Relaxed surfaces of TiSc2Sb2S8 (C2/m)

Miller indices refer to the conventional cell with roughly a = 12.3 Å, b = 7.4 Å, c = 8.0 Å, beta = 121.3°. A slab's termination, or an adsorbate's site, needn't be the most stable one. Unless it was free, the lattice is the bulk crystal's, which may come from another functional.

A (001) slab (16 S, 4 Sb, 4 Sc and 2 Ti atoms), relaxed in r2SCAN+rVV10:
26
Lattice="7.2382 0 0 -3.4137 6.3826 0 0 0 27.4306" pbc="T T F"
Sb 7.163 0.045 7.54
S -0.08 2.125 8.829
S -1.69 5.35 8.755
S 1.913 5.45 8.829
S 3.711 2.114 8.956
Sc 1.798 1.081 10.282
Ti 5.423 1.087 10.3
Sc 3.719 4.287 10.282
S 7.141 0.058 11.641
S 3.692 0.062 11.738
S 5.511 3.098 11.738
S 1.894 3.202 11.812
Sb 3.674 2.136 13.127
Sb 0.071 4.295 14.303
S 1.85 3.228 15.618
S -1.766 3.332 15.692
S 0.053 6.368 15.692
S -3.396 6.372 15.789
Sc 0.026 2.143 17.149
Ti -1.679 5.343 17.13
Sc 1.947 5.349 17.149
S 0.034 4.317 18.475
S 1.832 0.98 18.601
S 3.824 4.305 18.601
S 5.434 1.081 18.675
Sb 7.234 0.002 19.89
